Relaxed crystal structures

Y4BSe3 (Cmmm), relaxed in r2SCAN:
{"group": "Cmmm", "cell": {"a": 8.155, "b": 11.397, "c": 3.977}, "sites": [["Y", "4g", 0.2807, 0, 0], ["Y", "4j", 0, 0.2718, 0.5], ["B", "2c", 0.5, 0, 0.5], ["Se", "2d", 0, 0, 0.5], ["Se", "4e", 0.25, 0.25, 0]]}

Y4BBr5 (C2/m), relaxed in r2SCAN:
{"group": "C2/m", "cell": {"a": 17.781, "b": 3.913, "c": 8.122, "beta": 103.29}, "sites": [["Y", "4i", 0.1439, 0, 0.0772], ["Y", "4i", 0.4999, 0, 0.2093], ["B", "2a", 0, 0, 0], ["Br", "2c", 0, 0, 0.5], ["Br", "4i", 0.3275, 0, 0.168], ["Br", "4i", 0.3325, 0, 0.6584]]}

Y3ReB7 (Cmcm), relaxed in r2SCAN:
{"group": "Cmcm", "cell": {"a": 3.542, "b": 15.811, "c": 9.354}, "sites": [["Y", "4c", 0, 0.2413, 0.25], ["Y", "8f", 0, 0.1047, 0.5599], ["Re", "4c", 0, 0.0532, 0.25], ["B", "4c", 0, 0.4578, 0.25], ["B", "8f", 0, 0.2729, 0.5344], ["B", "8f", 0, 0.3686, 0.651], ["B", "8f", 0, 0.4792, 0.5962]]}

Y3WB7 (Cmcm), relaxed in r2SCAN:
{"group": "Cmcm", "cell": {"a": 3.468, "b": 15.999, "c": 9.483}, "sites": [["Y", "4c", 0, 0.2436, 0.25], ["Y", "8f", 0, 0.1066, 0.5602], ["W", "4c", 0, 0.0536, 0.25], ["B", "4c", 0, 0.4563, 0.25], ["B", "8f", 0, 0.2724, 0.5337], ["B", "8f", 0, 0.3655, 0.6473], ["B", "8f", 0, 0.4802, 0.5924]]}

Y3MnB7 (Cmcm), relaxed in r2SCAN:
{"group": "Cmcm", "cell": {"a": 3.418, "b": 15.796, "c": 9.35}, "sites": [["Y", "4c", 0, 0.2432, 0.25], ["Y", "8f", 0, 0.1054, 0.5604], ["Mn", "4c", 0, 0.0542, 0.25], ["B", "4c", 0, 0.4599, 0.25], ["B", "8f", 0, 0.2725, 0.5336], ["B", "8f", 0, 0.3694, 0.6522], ["B", "8f", 0, 0.4785, 0.5978]]}

Y3Ni7B2 (P63/mmc), relaxed in r2SCAN:
{"group": "P6_3/mmc", "cell": {"a": 5.06, "c": 14.189}, "sites": [["Y", "2c", "1/3", "2/3", 0.25], ["Y", "4f", "1/3", "2/3", 0.0318], ["Ni", "2a", 0, 0, 0], ["Ni", "12k", 0.1652, 0.3304, 0.6498], ["B", "2b", 0, 0, 0.25], ["B", "2d", "1/3", "2/3", 0.75]]}
